Relaxed structures: P42/mnm IrO2(101) on P63/mmc Be(10-11)

3 cells of IrO2(101) on 8 of Be(10-11), with [010] along [1-210]; the film is strained by +1.2% and −0.7% in the plane and −0.2% along its normal. The learned potential PET-MAD placed the film on the substrate, for up to three pairs of terminations. DFT then relaxed up to 6 Å on each side of the interface, with the rest of the substrate held and the rest of the film rigid, and the same atoms of each slab alone.

The interface (96 Be, 30 Ir and 60 O atoms), relaxed in r2SCAN+rVV10:
186
Lattice="4.5228 0 0 0 16.3023 0 0 0 35.84" pbc="T T F"
Be 2.258 3.939 6.965
Be 4.519 3.939 6.965
Be 1.127 8.015 6.965
Be 3.389 8.015 6.965
Be 2.258 12.09 6.965
Be 4.519 12.09 6.965
Be 1.127 16.166 6.965
Be 3.389 16.166 6.965
Be 1.125 2.094 7.196
Be 3.387 2.094 7.196
Be 2.256 6.169 7.196
Be 4.517 6.169 7.196
Be 1.125 10.245 7.196
Be 3.387 10.245 7.196
Be 2.256 14.32 7.196
Be 4.517 14.32 7.196
Be 2.259 0.81 8.61
Be 4.52 0.81 8.61
Be 1.128 4.886 8.61
Be 3.389 4.886 8.61
Be 2.259 8.961 8.61
Be 4.52 8.961 8.61
Be 1.128 13.037 8.61
Be 3.389 13.037 8.61
Be 2.259 3.002 8.956
Be 4.521 3.002 8.956
Be 1.128 7.077 8.956
Be 3.39 7.077 8.956
Be 2.259 11.153 8.956
Be 4.521 11.153 8.956
Be 1.128 15.228 8.956
Be 3.39 15.228 8.956
Be 1.128 1.723 10.347
Be 3.39 1.723 10.347
Be 2.259 5.799 10.347
Be 4.52 5.799 10.347
Be 1.128 9.875 10.347
Be 3.39 9.875 10.347
Be 2.259 13.95 10.347
Be 4.52 13.95 10.347
Be 1.129 3.923 10.651
Be 3.391 3.923 10.651
Be 2.26 7.999 10.651
Be 4.522 7.999 10.651
Be 1.129 12.074 10.651
Be 3.391 12.074 10.651
Be 2.26 16.15 10.651
Be 4.522 16.15 10.651
Be 3.395 6.723 12.032
Be 3.386 14.875 12.031
Be 2.253 2.673 12.075
Be 4.513 2.667 12.083
Be 1.123 6.736 12.059
Be 0.005 10.824 12.075
Be 2.268 10.818 12.083
Be 1.136 14.887 12.059
Be 1.116 0.794 12.335
Be 3.379 0.78 12.335
Be 1.143 8.945 12.335
Be 3.403 8.931 12.335
Be 0.008 4.84 12.355
Be 2.267 4.851 12.354
Be 2.251 12.991 12.355
Be 4.515 13.002 12.354
Be 0.045 7.666 13.756
Be 2.243 7.658 13.754
Be 0.016 15.809 13.753
Be 2.214 15.817 13.756
Be 1.106 3.618 13.89
Be 3.388 3.618 13.909
Be 1.153 11.769 13.89
Be 3.394 11.77 13.91
Be 2.222 1.695 14.027
Be 1.166 5.777 14.011
Be 3.443 5.816 14.018
Be 0.037 9.846 14.027
Be 1.093 13.929 14.011
Be 3.339 13.967 14.018
Be 4.484 1.687 14.059
Be 2.298 9.838 14.059
Be 3.415 0.292 15.431
Be 3.367 8.443 15.432
Be 1.13 0.589 15.482
Be 0.049 4.774 15.533
Be 1.13 8.741 15.482
Be 2.211 12.925 15.532
Be 2.256 4.542 15.598
Be 0.003 12.694 15.598
Be 0.175 6.835 15.689
Be 2.085 14.986 15.689
Be 2.952 2.472 15.775
Be 3.832 10.623 15.776
Be 0.75 2.631 16.165
Be 1.51 10.783 16.165
O 3.407 7.464 16.731
O 3.376 15.616 16.731
O 3.918 2.421 16.994
O 2.815 5.094 16.994
O 2.865 10.572 16.995
O 3.969 13.245 16.994
Be 2.089 6.493 17.088
Be 0.171 14.644 17.088
Ir 0.176 0.665 17.681
Ir 4.5 5.95 17.691
Ir 2.085 8.816 17.681
Ir 2.283 14.101 17.691
Ir 2.236 3.338 17.772
Ir 0.025 11.489 17.772
O 1.514 7.01 18.468
O 0.747 15.161 18.468
O 1.555 1.67 18.578
O 0.783 4.363 18.58
O 0.706 9.821 18.578
O 1.478 12.514 18.58
O 3.696 0.383 19.625
O 3.656 5.801 19.647
O 3.087 8.534 19.625
O 3.127 13.952 19.647
O 3.092 3.13 19.696
O 3.692 11.281 19.696
Ir 2.299 1.467 20.399
Ir 4.521 4.199 20.409
Ir 2.272 6.913 20.4
Ir 4.485 9.618 20.399
Ir 2.263 12.35 20.409
Ir 4.512 15.064 20.4
O 0.852 2.566 21.178
O 1.422 5.292 21.178
O 0.824 7.999 21.161
O 1.409 10.717 21.178
O 0.839 13.444 21.178
O 1.437 16.15 21.16
O 3.1 1.274 22.192
O 3.7 4.004 22.198
O 3.086 6.721 22.198
O 3.684 9.425 22.192
O 3.084 12.155 22.198
O 3.698 14.873 22.198
Ir 0.001 2.365 22.965
Ir 2.26 5.081 22.965
Ir 0.001 7.799 22.965
Ir 2.26 10.515 22.965
Ir 0.001 13.233 22.965
Ir 2.26 15.949 22.965
O 0.837 0.733 23.744
O 1.424 3.45 23.745
O 0.837 6.167 23.744
O 1.424 8.884 23.745
O 0.837 11.601 23.744
O 1.424 14.318 23.745
O 3.687 2.158 24.762
O 3.096 4.874 24.761
O 3.687 7.592 24.762
O 3.096 10.309 24.761
O 3.687 13.026 24.762
O 3.096 15.743 24.761
Ir 4.501 0.522 25.552
Ir 2.281 3.239 25.551
Ir 4.501 5.956 25.552
Ir 2.281 8.673 25.551
Ir 4.501 11.39 25.552
Ir 2.281 14.107 25.551
O 1.446 1.589 26.286
O 0.816 4.308 26.287
O 1.446 7.023 26.286
O 0.816 9.742 26.287
O 1.446 12.457 26.286
O 0.816 15.176 26.287
O 3.659 0.271 27.347
O 3.121 2.988 27.348
O 3.659 5.705 27.347
O 3.121 8.422 27.348
O 3.659 11.139 27.347
O 3.121 13.856 27.348
Ir 2.143 1.332 28.097
Ir 0.116 4.048 28.098
Ir 2.143 6.766 28.097
Ir 0.116 9.482 28.098
Ir 2.143 12.2 28.097
Ir 0.116 14.916 28.098
O 0.852 2.5 28.886
O 1.404 5.217 28.884
O 0.852 7.934 28.886
O 1.404 10.651 28.884
O 0.852 13.368 28.886
O 1.404 16.085 28.884

The strained slab of P42/mnm IrO2(101) alone (30 Ir and 60 O atoms), relaxed in r2SCAN+rVV10:
90
Lattice="4.5228 0 0 0 16.3023 0 0 0 25.6" pbc="T T F"
O 3.647 2.162 6.93
O 3.138 4.879 6.93
O 3.647 7.596 6.931
O 3.138 10.313 6.93
O 3.647 13.03 6.93
O 3.138 15.747 6.93
Ir 4.419 0.633 7.684
Ir 2.366 3.35 7.684
Ir 4.419 6.066 7.685
Ir 2.366 8.784 7.685
Ir 4.419 11.501 7.684
Ir 2.365 14.218 7.684
O 1.39 1.706 8.425
O 0.872 4.423 8.425
O 1.39 7.14 8.425
O 0.872 9.857 8.425
O 1.39 12.574 8.425
O 0.872 15.291 8.425
O 3.693 0.356 9.486
O 3.092 3.073 9.486
O 3.693 5.79 9.486
O 3.092 8.507 9.487
O 3.693 11.224 9.486
O 3.092 13.941 9.486
Ir 2.24 1.448 10.221
Ir 0.022 4.165 10.221
Ir 2.24 6.883 10.221
Ir 0.022 9.6 10.221
Ir 2.24 12.317 10.221
Ir 0.022 15.034 10.221
O 0.844 2.542 11.018
O 1.419 5.259 11.018
O 0.844 7.976 11.018
O 1.419 10.693 11.018
O 0.844 13.411 11.018
O 1.419 16.127 11.018
O 3.102 1.24 12.021
O 3.684 3.957 12.021
O 3.102 6.674 12.021
O 3.684 9.391 12.021
O 3.102 12.108 12.021
O 3.684 14.825 12.021
Ir 0.002 2.331 12.801
Ir 2.261 5.047 12.8
Ir 0.002 7.765 12.801
Ir 2.261 10.481 12.8
Ir 0.002 13.2 12.801
Ir 2.261 15.915 12.8
O 0.838 0.699 13.579
O 1.425 3.416 13.581
O 0.838 6.133 13.579
O 1.425 8.851 13.581
O 0.838 11.568 13.579
O 1.425 14.285 13.581
O 3.688 2.124 14.598
O 3.097 4.841 14.596
O 3.688 7.558 14.598
O 3.097 10.275 14.596
O 3.688 12.992 14.598
O 3.097 15.709 14.596
Ir 4.502 0.489 15.387
Ir 2.282 3.206 15.387
Ir 4.502 5.923 15.387
Ir 2.282 8.64 15.387
Ir 4.502 11.357 15.387
Ir 2.282 14.074 15.387
O 1.447 1.556 16.122
O 0.817 4.275 16.122
O 1.447 6.99 16.122
O 0.817 9.709 16.122
O 1.447 12.424 16.122
O 0.817 15.143 16.122
O 3.66 0.238 17.182
O 3.122 2.954 17.183
O 3.66 5.672 17.182
O 3.122 8.389 17.183
O 3.66 11.106 17.182
O 3.122 13.823 17.183
Ir 2.144 1.299 17.933
Ir 0.117 4.015 17.933
Ir 2.144 6.733 17.933
Ir 0.117 9.449 17.933
Ir 2.144 12.167 17.933
Ir 0.117 14.883 17.933
O 0.853 2.467 18.722
O 1.405 5.184 18.719
O 0.853 7.901 18.722
O 1.405 10.618 18.719
O 0.853 13.335 18.722
O 1.405 16.052 18.719
